Relaxed point defects in SnSi3Ge4 (P-43m)

Each is one defect in a periodic cell, named by the atoms that it adds and removes. Nearby atoms may have rearranged, and its site needn't be the most stable one. Unless it was free, the lattice is the bulk crystal's, which may come from another functional.

One Ge vacancy (Ge23Si18Sn6, charge -4), loosely relaxed in r2SCAN+rVV10:
47
Lattice="-5.6699 -5.6699 5.6699 -5.6699 5.6699 5.6699 -5.6699 0 -11.3398" pbc="T T T"
Ge -7.258 1.505 -7.177
Si -8.593 -2.897 -5.728
Sn -5.725 -0.013 -5.724
Si -8.658 2.888 -5.736
Sn -10.312 -4.602 -4.607
Ge -7.2 -1.538 -4.243
Ge -9.893 1.463 -4.216
Si -11.414 2.878 -2.97
Si -11.413 -2.884 -2.9
Si -8.543 -0.047 -2.868
Si -5.68 2.785 -2.878
Si -2.754 0.012 -2.786
Ge -12.87 1.502 -1.582
Ge -7.187 -4.251 -1.528
Ge -9.916 -1.533 -1.525
Ge -4.164 -1.518 -1.518
Ge -7.17 1.424 -1.501
Ge -9.895 4.119 -1.522
Sn -11.418 -0.023 -0.059
Si -8.533 -2.871 -0.032
Sn -5.655 -0.041 0.005
Si -8.537 2.791 -0.014
Ge -9.85 -4.262 1.47
Ge -7.156 -1.55 1.478
Ge -12.879 -1.544 1.457
Ge -9.899 1.422 1.454
Ge -4.18 1.5 1.476
Ge -7.166 4.139 1.479
Si -2.756 -0.05 2.688
Si -8.524 -0.051 2.808
Si -14.254 -0.046 2.77
Si -11.37 2.81 2.812
Si -5.719 -2.942 2.887
Si -5.641 2.869 2.882
Ge -4.162 -1.477 4.08
Ge -9.847 -1.561 4.17
Ge -7.169 1.461 4.152
Ge -6.829 -4.544 4.471
Ge -4.616 4.492 4.507
Si -8.421 -2.951 5.597
Sn -5.695 -0.062 5.638
Sn -11.33 -0.033 5.654
Si -8.429 2.879 5.681
Ge -6.803 4.497 6.746
Ge -9.843 1.498 7.126
Ge -7.254 -1.476 7.166
Si -8.658 -0.054 8.569

One Ge vacancy (Ge23Si18Sn6, charge +2), loosely relaxed in r2SCAN+rVV10:
47
Lattice="-5.6699 -5.6699 5.6699 -5.6699 5.6699 5.6699 -5.6699 0 -11.3398" pbc="T T T"
Ge -7.127 -1.43 -9.869
Ge -7.183 1.492 -7.135
Si -8.562 -2.901 -5.793
Sn -5.699 -0.054 -5.673
Si -8.531 2.843 -5.628
Sn -10.316 -4.679 -4.7
Ge -7.226 -1.57 -4.236
Ge -9.85 1.437 -4.206
Si -11.442 -2.921 -2.932
Si -8.512 -0.061 -2.862
Si -5.674 2.778 -2.851
Si -11.268 2.857 -2.893
Si -2.812 -0.06 -2.799
Ge -7.226 -4.227 -1.58
Ge -9.872 -1.594 -1.582
Ge -12.822 1.511 -1.574
Ge -4.237 -1.497 -1.503
Ge -7.167 1.436 -1.497
Ge -9.84 4.161 -1.474
Ge -15.545 -1.381 -1.394
Sn -11.35 -0.056 -0.107
Si -8.541 -2.906 -0.041
Sn -5.696 -0.021 0.034
Si -8.507 2.792 -0.005
Ge -9.883 1.431 1.441
Ge -9.85 -4.24 1.496
Ge -7.209 -1.55 1.475
Ge -12.78 -1.518 1.462
Ge -4.234 1.533 1.534
Ge -7.167 4.187 1.461
Si -14.235 -0.101 2.74
Si -5.657 -2.87 2.822
Si -8.543 -0.047 2.812
Si -2.844 0.048 2.816
Si -11.379 2.787 2.788
Si -5.741 2.906 2.902
Ge -4.197 -1.489 4.131
Ge -9.862 -1.54 4.162
Ge -7.188 1.453 4.16
Ge -7.1 -4.236 4.273
Sn -11.371 -0.018 5.6
Sn -5.69 -0.008 5.644
Si -8.481 2.87 5.602
Si -8.535 -2.851 5.708
Ge -7.204 -1.477 7.148
Ge -9.877 1.502 7.089
Si -8.548 0.05 8.471

One Ge vacancy (Ge23Si18Sn6, charge -2), loosely relaxed in r2SCAN+rVV10:
47
Lattice="-5.6699 -5.6699 5.6699 -5.6699 5.6699 5.6699 -5.6699 0 -11.3398" pbc="T T T"
Ge -6.914 -1.237 -9.942
Ge -7.215 1.473 -7.139
Si -8.674 -3.002 -5.78
Sn -5.694 -0.05 -5.678
Si -8.533 2.841 -5.679
Sn -10.55 -4.899 -4.883
Ge -7.263 -1.6 -4.281
Ge -9.867 1.468 -4.201
Si -11.467 -3.012 -3.015
Si -8.537 -0.073 -2.879
Si -11.35 2.841 -2.868
Si -5.669 2.786 -2.854
Si -2.736 0.016 -2.741
Ge -7.256 -4.267 -1.596
Ge -9.931 -1.623 -1.622
Ge -12.834 1.483 -1.564
Ge -4.184 -1.497 -1.502
Ge -7.163 1.42 -1.496
Ge -9.845 4.126 -1.477
Ge -15.594 -1.231 -1.234
Si -8.554 -2.888 -0.063
Sn -11.376 -0.071 -0.09
Sn -5.647 0.003 0.034
Si -8.496 2.799 0.016
Ge -7.192 -1.515 1.437
Ge -9.896 1.43 1.44
Ge -9.837 -4.248 1.506
Ge -12.818 -1.54 1.479
Ge -4.18 1.549 1.53
Ge -7.135 4.189 1.506
Si -14.324 -0.099 2.678
Si -5.73 -2.862 2.824
Si -8.525 -0.014 2.813
Si -2.827 -0.014 2.807
Si -11.391 2.807 2.797
Si -5.648 2.946 2.955
Ge -4.208 -1.487 4.107
Ge -9.873 -1.508 4.167
Ge -7.16 1.496 4.185
Ge -6.929 -4.281 4.413
Si -8.499 -2.855 5.622
Sn -11.353 0.014 5.627
Sn -5.679 -0.026 5.651
Si -8.404 2.941 5.688
Ge -7.225 -1.477 7.128
Ge -9.849 1.532 7.117
Si -8.549 -0.01 8.491

One Ge vacancy (Ge23Si18Sn6, charge -3, atomic moments summing to 0.5 μB), relaxed in r2SCAN+rVV10:
47
Lattice="-5.6699 -5.6699 5.6699 -5.6699 5.6699 5.6699 -5.6699 0 -11.3398" pbc="T T T"
Ge -7.234 1.477 -7.162
Si -8.623 -2.934 -5.767
Sn -5.704 -0.034 -5.701
Si -8.597 2.852 -5.717
Sn -10.392 -4.711 -4.723
Ge -12.524 4.464 -4.451
Ge -7.23 -1.567 -4.262
Ge -9.88 1.462 -4.205
Si -11.451 -2.938 -2.954
Si -8.541 -0.062 -2.87
Si -5.676 2.784 -2.867
Si -11.39 2.857 -2.924
Si -2.741 0.015 -2.757
Ge -7.224 -4.261 -1.559
Ge -9.932 -1.577 -1.572
Ge -12.855 1.487 -1.579
Ge -4.175 -1.51 -1.509
Ge -7.166 1.422 -1.497
Ge -9.874 4.114 -1.5
Ge -15.778 -1.206 -1.183
Sn -11.402 -0.045 -0.072
Si -8.548 -2.876 -0.048
Sn -5.647 -0.016 0.019
Si -8.516 2.794 0.004
Ge -9.898 1.424 1.449
Ge -9.84 -4.255 1.49
Ge -12.849 -1.556 1.458
Ge -7.174 -1.529 1.453
Ge -4.177 1.527 1.503
Ge -7.148 4.165 1.495
Si -14.277 -0.087 2.729
Si -2.786 -0.041 2.736
Si -8.525 -0.032 2.81
Si -11.381 2.807 2.805
Si -5.735 -2.901 2.857
Si -5.642 2.905 2.918
Ge -4.189 -1.475 4.084
Ge -9.863 -1.533 4.169
Ge -7.164 1.479 4.169
Ge -6.877 -4.407 4.452
Si -8.462 -2.901 5.606
Sn -11.341 -0.008 5.642
Sn -5.686 -0.045 5.646
Si -8.422 2.904 5.686
Ge -7.247 -1.47 7.144
Ge -9.851 1.517 7.128
Si -8.616 -0.039 8.533

One Ge vacancy (Ge23Si18Sn6, charge +1, atomic moments summing to 0.5 μB), loosely relaxed in r2SCAN+rVV10:
47
Lattice="-5.6699 -5.6699 5.6699 -5.6699 5.6699 5.6699 -5.6699 0 -11.3398" pbc="T T T"
Ge -7.189 1.492 -7.144
Si -8.562 -2.913 -5.809
Sn -5.702 -0.056 -5.685
Si -8.518 2.851 -5.659
Sn -10.289 -4.742 -4.755
Ge -7.233 -1.574 -4.249
Ge -9.843 1.455 -4.223
Si -11.435 -2.968 -2.976
Si -8.525 -0.063 -2.868
Si -11.287 2.885 -2.934
Si -2.822 -0.063 -2.794
Si -5.664 2.774 -2.847
Ge -7.232 -4.24 -1.58
Ge -9.892 -1.611 -1.599
Ge -12.808 1.519 -1.6
Ge -4.251 -1.506 -1.505
Ge -7.165 1.421 -1.494
Ge -9.845 4.152 -1.486
Ge -15.563 -1.259 -1.277
Sn -11.354 -0.052 -0.116
Si -8.544 -2.903 -0.046
Si -8.506 2.789 -0.005
Sn -5.685 -0.014 0.054
Ge -1.455 -1.344 1.408
Ge -9.885 1.423 1.437
Ge -9.848 -4.249 1.493
Ge -7.198 -1.562 1.483
Ge -12.768 -1.538 1.458
Ge -7.161 4.182 1.478
Ge -4.248 1.558 1.555
Si -14.226 -0.117 2.729
Si -8.529 -0.036 2.815
Si -2.861 0.047 2.814
Si -11.388 2.784 2.786
Si -5.675 -2.908 2.853
Si -5.708 2.956 2.955
Ge -4.207 -1.491 4.125
Ge -9.859 -1.531 4.168
Ge -7.175 1.473 4.17
Ge -7.117 -4.288 4.333
Sn -11.37 -0.014 5.612
Sn -5.688 -0.012 5.649
Si -8.489 2.88 5.617
Si -8.542 -2.852 5.706
Ge -7.199 -1.483 7.143
Ge -9.862 1.497 7.107
Si -8.533 0.023 8.478

One Ge vacancy (Ge23Si18Sn6, charge -1, atomic moments summing to 0.5 μB), loosely relaxed in r2SCAN+rVV10:
47
Lattice="-5.6699 -5.6699 5.6699 -5.6699 5.6699 5.6699 -5.6699 0 -11.3398" pbc="T T T"
Ge -6.998 -1.215 -9.988
Ge -7.208 1.48 -7.147
Si -8.616 -2.968 -5.8
Sn -5.706 -0.056 -5.686
Si -8.523 2.845 -5.684
Sn -10.401 -4.855 -4.835
Ge -7.253 -1.592 -4.265
Ge -9.86 1.472 -4.218
Si -11.447 -3.015 -3.011
Si -8.542 -0.067 -2.877
Si -5.668 2.78 -2.85
Si -11.337 2.883 -2.924
Si -2.786 -0.024 -2.763
Ge -7.244 -4.255 -1.586
Ge -9.923 -1.623 -1.619
Ge -12.814 1.502 -1.598
Ge -4.222 -1.502 -1.495
Ge -7.167 1.416 -1.493
Ge -9.854 4.135 -1.488
Ge -15.565 -1.207 -1.23
Si -8.557 -2.895 -0.056
Sn -11.367 -0.057 -0.106
Si -8.502 2.796 0.006
Sn -5.668 -0.001 0.057
Ge -9.892 1.424 1.439
Ge -9.846 -4.255 1.5
Ge -12.791 -1.547 1.46
Ge -7.193 -1.548 1.468
Ge -7.146 4.187 1.497
Ge -4.217 1.562 1.554
Si -14.267 -0.115 2.704
Si -8.523 -0.019 2.817
Si -2.848 0.009 2.809
Si -11.389 2.799 2.796
Si -5.714 -2.908 2.858
Si -5.668 2.971 2.976
Ge -4.213 -1.494 4.114
Ge -9.865 -1.519 4.17
Ge -7.165 1.494 4.184
Ge -7.03 -4.326 4.414
Sn -11.356 0.004 5.625
Sn -5.682 -0.022 5.649
Si -8.524 -2.857 5.664
Si -8.439 2.927 5.666
Ge -7.205 -1.488 7.132
Ge -9.845 1.521 7.118
Si -8.532 -0.007 8.478

One Si vacancy (Ge24Si17Sn6, charge -4), loosely relaxed in r2SCAN+rVV10:
47
Lattice="-5.6699 -5.6699 5.6699 -5.6699 5.6699 5.6699 -5.6699 0 -11.3398" pbc="T T T"
Ge -7.139 -1.448 -9.857
Si -8.458 0.027 -8.423
Ge -6.946 1.716 -7.445
Ge -9.844 -1.481 -7.108
Sn -5.766 0.071 -5.764
Si -8.442 2.758 -5.75
Sn -11.237 -5.599 -5.587
Si -8.568 -2.912 -5.589
Sn -11.403 -0.078 -5.57
Ge -7.165 -1.45 -4.209
Ge -9.834 1.486 -4.21
Ge -10.067 -3.952 -3.897
Ge -12.649 -1.704 -3.926
Si -5.698 -2.83 -2.853
Si -8.556 -0.029 -2.782
Si -2.838 0.006 -2.836
Si -11.342 2.818 -2.836
Ge -10.016 -1.703 -1.74
Ge -7.187 -4.197 -1.495
Ge -15.509 -1.452 -1.464
Ge -4.195 -1.489 -1.488
Ge -12.84 1.484 -1.458
Ge -7.155 1.492 -1.502
Ge -9.864 4.214 -1.486
Si -8.557 -2.767 -0.053
Sn -11.266 -0.08 -0.103
Sn -5.674 0.014 0.009
Si -8.513 2.845 0.001
Ge -9.863 -4.201 1.433
Ge -12.834 -1.474 1.434
Ge -7.164 -1.494 1.486
Ge -9.892 1.468 1.46
Ge -4.155 1.473 1.492
Ge -7.143 4.186 1.49
Si -11.341 -2.824 2.802
Si -14.227 0.029 2.75
Si -8.505 0.02 2.836
Si -5.674 -2.827 2.866
Si -5.646 2.837 2.854
Ge -7.151 -4.205 4.236
Ge -9.844 -1.499 4.186
Ge -7.115 1.466 4.209
Si -8.449 -2.768 5.726
Sn -11.336 0.013 5.656
Si -8.493 2.843 5.673
Ge -9.856 1.489 7.17
Si -8.449 -0.029 8.449

One Si vacancy (Ge24Si17Sn6, charge -2, atomic moments summing to 1.1 μB), loosely relaxed in r2SCAN+rVV10:
47
Lattice="-5.6699 -5.6699 5.6699 -5.6699 5.6699 5.6699 -5.6699 0 -11.3398" pbc="T T T"
Ge -7.165 -1.438 -9.83
Si -8.54 0.023 -8.451
Ge -7.15 1.743 -7.422
Ge -9.86 -1.491 -7.091
Sn -5.706 0.157 -5.849
Si -8.535 2.807 -5.705
Si -8.476 -2.865 -5.634
Sn -11.301 -5.508 -5.497
Sn -11.415 -0.154 -5.503
Ge -7.089 -1.403 -4.283
Ge -9.871 1.461 -4.195
Ge -9.865 -3.922 -3.909
Ge -12.837 -1.72 -3.902
Si -8.479 -0.01 -2.857
Si -2.835 0.009 -2.836
Si -11.343 2.837 -2.836
Ge -9.83 -1.723 -1.765
Ge -7.108 -4.197 -1.497
Ge -4.181 -1.501 -1.503
Ge -12.805 1.461 -1.473
Ge -7.147 1.495 -1.511
Ge -9.841 4.226 -1.514
Ge -15.59 -1.401 -1.39
Sn -11.258 -0.161 -0.171
Si -8.48 -2.818 -0.045
Sn -5.685 -0.004 -0.015
Si -8.511 2.845 -0.017
Ge -9.843 -4.183 1.431
Ge -12.821 -1.486 1.42
Ge -9.868 1.416 1.405
Ge -7.15 -1.488 1.484
Ge -4.228 1.47 1.496
Ge -7.152 4.175 1.501
Si -11.332 -2.83 2.797
Si -14.141 0.024 2.782
Si -8.505 0 2.834
Si -11.327 2.836 2.762
Si -5.683 -2.832 2.871
Si -5.682 2.836 2.905
Ge -7.172 -4.182 4.239
Ge -9.855 -1.495 4.183
Ge -7.138 1.418 4.26
Si -8.527 -2.815 5.72
Sn -11.319 -0.005 5.676
Si -8.496 2.842 5.689
Ge -9.863 1.492 7.18
Si -8.527 -0.009 8.523

One Si vacancy (Ge24Si17Sn6, charge -3, atomic moments summing to 0.6 μB), loosely relaxed in r2SCAN+rVV10:
47
Lattice="-5.6699 -5.6699 5.6699 -5.6699 5.6699 5.6699 -5.6699 0 -11.3398" pbc="T T T"
Ge -7.153 -1.434 -9.831
Si -8.483 0.056 -8.423
Ge -7.046 1.766 -7.386
Ge -9.847 -1.473 -7.108
Sn -5.74 0.117 -5.794
Si -8.51 2.782 -5.703
Si -8.497 -2.876 -5.64
Sn -11.425 -0.115 -5.551
Sn -11.282 -5.541 -5.54
Ge -7.114 -1.434 -4.246
Ge -9.87 1.459 -4.195
Ge -12.722 -1.75 -3.951
Ge -9.942 -3.896 -3.941
Si -8.531 -0.048 -2.824
Si -2.837 0.004 -2.834
Si -11.343 2.828 -2.835
Ge -9.914 -1.755 -1.724
Ge -7.145 -4.193 -1.487
Ge -4.187 -1.498 -1.491
Ge -12.819 1.458 -1.484
Ge -7.166 1.477 -1.509
Ge -9.861 4.229 -1.501
Ge -15.546 -1.42 -1.422
Sn -11.276 -0.137 -0.141
Si -8.504 -2.803 -0.024
Sn -5.675 0.011 0.002
Si -8.517 2.845 -0.016
Ge -9.856 -4.195 1.443
Ge -12.849 -1.474 1.436
Ge -9.88 1.43 1.423
Ge -7.146 -1.491 1.491
Ge -4.183 1.485 1.493
Ge -7.152 4.181 1.49
Si -11.357 -2.829 2.8
Si -8.507 0.006 2.834
Si -14.195 0.052 2.773
Si -11.342 2.83 2.792
Si -5.663 -2.833 2.869
Si -5.665 2.846 2.878
Ge -7.167 -4.188 4.231
Ge -9.864 -1.5 4.176
Ge -7.127 1.448 4.225
Si -8.497 -2.781 5.703
Sn -11.327 0.004 5.668
Si -8.49 2.844 5.686
Ge -9.848 1.481 7.179
Si -8.467 -0.048 8.462

One Si vacancy (Ge24Si17Sn6, charge -1, atomic moments summing to 0.5 μB), loosely relaxed in r2SCAN+rVV10:
47
Lattice="-5.6699 -5.6699 5.6699 -5.6699 5.6699 5.6699 -5.6699 0 -11.3398" pbc="T T T"
Ge -7.181 -1.427 -9.803
Ge -7.233 1.791 -7.4
Ge -9.872 -1.487 -7.085
Sn -5.685 0.209 -5.896
Si -8.42 -2.822 -5.666
Si -8.586 2.832 -5.673
Sn -11.439 -0.194 -5.472
Sn -11.339 -5.436 -5.426
Ge -7.036 -1.375 -4.321
Ge -9.902 1.444 -4.191
Ge -9.748 -3.864 -3.916
Ge -12.916 -1.756 -3.9
Si -8.457 -0.02 -2.905
Si -2.834 0.004 -2.834
Si -11.346 2.843 -2.833
Ge -9.723 -1.781 -1.782
Ge -7.06 -4.206 -1.495
Ge -4.177 -1.513 -1.51
Ge -12.794 1.444 -1.486
Ge -7.158 1.482 -1.526
Ge -9.837 4.233 -1.526
Ge -15.62 -1.355 -1.339
Sn -11.258 -0.221 -0.231
Si -8.43 -2.862 -0.029
Sn -5.691 -0.01 -0.026
Si -8.508 2.842 -0.032
Ge -9.837 -4.181 1.433
Ge -12.826 -1.485 1.409
Ge -9.852 1.376 1.365
Ge -7.141 -1.488 1.484
Ge -4.266 1.477 1.504
Ge -7.158 4.166 1.505
Si -11.306 2.824 2.729
Si -11.344 -2.834 2.789
Si -14.108 0.036 2.804
Si -8.505 -0.015 2.832
Si -5.682 -2.839 2.877
Si -2.9 0.044 2.892
Si -5.699 2.849 2.943
Ge -7.188 -4.17 4.244
Ge -9.868 -1.5 4.176
Ge -7.151 1.396 4.281
Si -8.574 -2.832 5.709
Sn -11.303 -0.019 5.693
Si -8.497 2.845 5.699
Ge -9.86 1.494 7.19
Si -8.548 -0.012 8.541

One Sn vacancy (Ge24Si18Sn5, charge -4), loosely relaxed in r2SCAN+rVV10:
47
Lattice="-5.6699 -5.6699 5.6699 -5.6699 5.6699 5.6699 -5.6699 0 -11.3398" pbc="T T T"
Si -8.389 -0.041 -8.603
Ge -9.807 -1.473 -7.199
Ge -7.198 1.528 -7.161
Sn -5.699 0.007 -5.677
Si -8.617 2.925 -5.723
Si -8.618 -2.928 -5.635
Ge -12.428 4.548 -4.568
Ge -10.221 -4.512 -4.526
Ge -7.188 -1.525 -4.209
Ge -9.863 1.498 -4.189
Si -11.315 -2.92 -2.931
Si -11.396 2.919 -2.937
Si -5.67 -2.829 -2.829
Si -8.51 -0.012 -2.838
Si -2.72 0.051 -2.736
Ge -7.175 -4.221 -1.518
Ge -9.878 -1.522 -1.517
Ge -4.134 -1.486 -1.483
Ge -12.856 1.53 -1.534
Ge -7.138 1.462 -1.468
Ge -9.87 4.186 -1.518
Sn -11.377 -0.002 -0.051
Si -8.501 -2.842 -0.001
Sn -5.623 -0.004 0.043
Si -8.504 2.85 -0.002
Ge -9.827 -4.221 1.514
Ge -12.87 -1.481 1.475
Ge -7.119 -1.523 1.513
Ge -9.866 1.462 1.464
Ge -4.147 1.528 1.528
Ge -7.136 4.185 1.514
Si -14.285 0.054 2.732
Si -11.337 -2.83 2.824
Si -8.493 -0.015 2.832
Si -5.687 -2.925 2.928
Si -5.611 2.916 2.927
Ge -9.813 -1.529 4.204
Ge -7.141 1.497 4.181
Ge -6.779 -4.523 4.532
Ge -4.577 4.541 4.555
Si -8.383 -2.93 5.633
Sn -11.305 0.003 5.671
Sn -5.668 -0.028 5.667
Si -8.388 2.921 5.715
Ge -7.194 -1.471 7.195
Ge -9.805 1.524 7.154
Si -8.616 -0.044 8.6

One Sn vacancy (Ge24Si18Sn5, charge -2), loosely relaxed in r2SCAN+rVV10:
47
Lattice="-5.6699 -5.6699 5.6699 -5.6699 5.6699 5.6699 -5.6699 0 -11.3398" pbc="T T T"
Ge -6.92 -0.979 -10.083
Si -8.511 0.018 -8.494
Ge -7.239 1.563 -7.125
Si -8.621 -2.997 -5.663
Sn -5.747 -0.012 -5.68
Si -8.615 3.015 -5.696
Ge -10.101 -4.654 -4.416
Ge -7.227 -1.567 -4.223
Ge -12.808 -1.531 -4.192
Ge -9.865 1.545 -4.21
Si -11.353 3.002 -2.953
Si -11.321 -2.999 -2.947
Si -8.523 -0.007 -2.869
Si -2.813 0.004 -2.82
Ge -9.865 -1.563 -1.56
Ge -12.806 1.559 -1.579
Ge -7.136 -4.219 -1.491
Ge -4.191 -1.465 -1.501
Ge -7.147 1.444 -1.476
Ge -9.85 4.2 -1.483
Sn -11.342 -0.003 -0.084
Si -8.502 -2.858 -0.003
Si -8.5 2.828 -0.002
Sn -5.658 -0.007 0.079
Ge -9.867 -4.222 1.484
Ge -12.814 -1.461 1.494
Ge -9.852 1.444 1.473
Ge -7.153 4.205 1.477
Ge -7.134 -1.566 1.556
Ge -4.202 1.561 1.57
Si -11.324 -2.839 2.834
Si -14.193 0.005 2.818
Si -11.35 2.827 2.829
Si -5.679 -3.006 2.945
Si -8.477 -0.007 2.863
Si -5.653 3 2.94
Ge -9.771 -1.568 4.216
Ge -4.195 -1.531 4.187
Ge -7.137 1.547 4.204
Ge -6.906 -4.666 4.427
Si -8.381 -2.997 5.655
Sn -11.255 -0.01 5.67
Sn -5.668 0.005 5.668
Si -8.39 3.015 5.689
Ge -9.764 1.557 7.122
Si -8.496 0.006 8.49
Ge -10.09 -0.989 10.077

One Sn vacancy (Ge24Si18Sn5, charge -3, atomic moments summing to 0.5 μB), loosely relaxed in r2SCAN+rVV10:
47
Lattice="-5.6699 -5.6699 5.6699 -5.6699 5.6699 5.6699 -5.6699 0 -11.3398" pbc="T T T"
Ge -6.853 -1.041 -10.141
Si -8.46 -0.009 -8.538
Ge -7.222 1.545 -7.137
Sn -5.724 -0.004 -5.677
Si -8.614 2.974 -5.708
Si -8.621 -2.971 -5.648
Ge -10.157 -4.597 -4.457
Ge -12.833 -1.506 -4.175
Ge -7.21 -1.549 -4.216
Ge -9.864 1.524 -4.2
Si -11.322 -2.964 -2.937
Si -8.518 -0.009 -2.853
Si -11.372 2.963 -2.941
Si -5.677 -2.836 -2.835
Si -2.772 0.028 -2.786
Ge -12.83 1.544 -1.559
Ge -7.155 -4.218 -1.499
Ge -9.875 -1.543 -1.54
Ge -4.167 -1.473 -1.496
Ge -7.141 1.454 -1.473
Ge -9.857 4.193 -1.496
Sn -11.359 -0.001 -0.068
Si -8.502 -2.844 -0.002
Si -8.5 2.838 -0.001
Sn -5.642 -0.005 0.061
Ge -9.849 -4.219 1.494
Ge -12.839 -1.469 1.486
Ge -7.124 -1.545 1.537
Ge -9.86 1.454 1.469
Ge -4.176 1.544 1.547
Ge -7.144 4.195 1.494
Si -11.328 -2.833 2.828
Si -14.234 0.029 2.783
Si -8.485 -0.01 2.847
Si -5.68 -2.97 2.934
Si -5.63 2.959 2.93
Ge -9.791 -1.549 4.212
Ge -4.17 -1.507 4.171
Ge -7.137 1.525 4.191
Ge -6.851 -4.605 4.465
Si -8.381 -2.969 5.64
Sn -11.279 -0.003 5.67
Sn -5.668 -0.009 5.668
Si -8.389 2.975 5.697
Ge -9.778 1.543 7.133
Si -8.548 -0.02 8.536
Ge -10.158 -1.05 10.138

One Sn vacancy (Ge24Si18Sn5, charge -1, atomic moments summing to 0.6 μB), relaxed in r2SCAN+rVV10:
47
Lattice="-5.6699 -5.6699 5.6699 -5.6699 5.6699 5.6699 -5.6699 0 -11.3398" pbc="T T T"
Ge -7.194 1.525 -7.163
Si -8.541 -2.93 -5.713
Sn -5.704 -0.008 -5.683
Si -8.535 2.952 -5.695
Ge -9.966 -4.574 -4.503
Ge -12.805 -1.514 -4.185
Ge -7.198 -1.536 -4.226
Ge -9.84 1.533 -4.225
Si -11.313 -3.012 -2.993
Si -11.329 3.026 -3.016
Si -8.513 -0.007 -2.863
Si -14.145 0.012 -2.828
Si -2.838 -0.023 -2.777
Si -5.645 2.821 -2.828
Ge -9.856 -1.581 -1.576
Ge -12.767 1.588 -1.616
Ge -7.155 -4.221 -1.509
Ge -4.237 -1.487 -1.482
Ge -7.146 1.448 -1.462
Ge -9.842 4.21 -1.513
Ge -15.635 -1.046 -1.188
Sn -11.33 0.001 -0.114
Si -8.501 -2.866 -0.003
Si -8.501 2.839 -0.002
Sn -5.67 -0.002 0.107
Ge -1.387 -1.049 1.187
Ge -9.846 -4.222 1.503
Ge -12.767 -1.483 1.472
Ge -9.852 1.446 1.459
Ge -7.162 4.212 1.506
Ge -7.142 -1.582 1.574
Ge -4.239 1.589 1.607
Si -14.168 -0.022 2.774
Si -2.861 0.023 2.826
Si -11.361 2.817 2.818
Si -8.488 -0.008 2.859
Si -5.688 -3.018 2.991
Si -5.677 3.023 3.004
Ge -9.8 -1.541 4.218
Ge -4.195 -1.518 4.18
Ge -7.16 1.532 4.218
Ge -7.041 -4.586 4.513
Si -8.458 -2.929 5.708
Sn -11.297 -0.011 5.674
Sn -5.666 0.008 5.667
Si -8.473 2.947 5.686
Ge -9.81 1.517 7.162

One interstitial Ge atom (Ge25Si18Sn6, charge +2), relaxed in r2SCAN+rVV10:
49
Lattice="-5.6699 -5.6699 5.6699 -5.6699 5.6699 5.6699 -5.6699 0 -11.3398" pbc="T T T"
Ge -7.221 1.404 -7.111
Si -8.441 -2.925 -5.705
Sn -5.643 -0.002 -5.674
Si -8.507 2.84 -5.675
Ge -9.933 -1.392 -4.265
Ge -9.849 -4.292 -4.18
Ge -7.065 -1.515 -4.171
Ge -9.869 1.499 -4.198
Si -11.386 -2.933 -2.773
Si -8.437 0.021 -2.761
Si -2.844 -0.022 -2.836
Si -11.355 2.839 -2.833
Ge -7.144 -4.219 -1.479
Ge -4.205 -1.477 -1.485
Ge -12.785 1.408 -1.546
Ge -9.859 4.165 -1.486
Ge -9.847 -1.532 -1.403
Ge -7.111 1.552 -1.432
Si -8.467 -2.888 0.028
Sn -11.352 -0.017 0.008
Sn -5.681 -0.003 -0.003
Si -8.515 2.849 0.018
Ge -9.852 -4.2 1.498
Ge -12.816 -1.513 1.485
Ge -7.138 -1.493 1.482
Ge -9.858 1.47 1.465
Ge -4.198 1.475 1.472
Ge -7.156 4.208 1.47
Si -5.695 -2.881 2.828
Si -11.318 -2.834 2.833
Si -8.522 -0.022 2.803
Si -2.86 -0.024 2.82
Si -5.662 2.858 2.793
Si -14.147 -0.048 2.859
Si -11.315 2.779 2.87
Ge -7.277 1.603 4.06
Ge -7.171 -4.217 4.176
Ge -9.846 -1.485 4.188
Ge -4.203 -1.517 4.15
Ge -4.191 4.173 4.181
Sn -5.818 0.12 5.517
Si -8.514 -2.874 5.64
Sn -5.695 5.643 5.643
Sn -11.331 -0.014 5.66
Si -8.542 2.856 5.68
Ge -7.185 -1.506 7.13
Ge -9.864 1.47 7.142
Ge -7.159 4.175 7.153
Si -8.524 -0.015 8.487

One interstitial Ge atom (Ge25Si18Sn6, charge -2), loosely relaxed in r2SCAN+rVV10:
49
Lattice="-5.6699 -5.6699 5.6699 -5.6699 5.6699 5.6699 -5.6699 0 -11.3398" pbc="T T T"
Ge -7.14 -1.459 -9.848
Ge -7.106 1.519 -7.271
Sn -5.41 0.108 -5.934
Si -8.44 -2.618 -5.778
Si -8.514 2.76 -5.773
Sn -11.275 -5.62 -5.616
Ge -9.904 -3.815 -4.374
Ge -7.032 -1.258 -4.331
Ge -9.859 1.453 -4.237
Si -11.397 -2.645 -2.899
Si -5.55 -2.552 -2.905
Si -8.479 0.031 -2.856
Si -11.429 2.686 -2.878
Si -5.586 2.723 -2.901
Si -2.688 0.079 -2.813
Ge -9.013 -4.543 -2.31
Ge -9.891 -1.362 -1.457
Ge -4.061 -1.335 -1.482
Ge -12.955 1.476 -1.505
Ge -7.139 1.498 -1.479
Ge -7.021 -3.559 -1.391
Ge -9.941 3.738 -1.388
Sn -5.66 0.02 0.004
Sn -11.448 0.063 0.056
Si -8.498 -2.558 0.151
Si -8.544 2.641 0.161
Ge -12.754 -1.722 1.356
Ge -4.181 1.542 1.446
Ge -9.714 -4.209 1.455
Ge -7.173 4.184 1.475
Ge -7.152 -1.293 1.641
Ge -9.932 1.419 1.65
Si -2.814 0.078 2.748
Si -5.636 -2.773 2.796
Si -5.674 2.87 2.822
Si -8.53 0.066 3.003
Si -13.671 -0.953 3.369
Ge -4.158 -1.37 4.071
Ge -7.061 -4.097 4.228
Ge -9.881 -1.506 4.184
Ge -7.165 1.586 4.238
Sn -11.705 -0.075 5.302
Sn -5.69 0.009 5.614
Si -8.507 -2.769 5.68
Si -8.54 2.878 5.71
Ge -10.069 1.425 6.977
Ge -7.258 -1.323 7.151
Si -8.685 0.098 8.449
Ge -9.875 -1.461 9.843
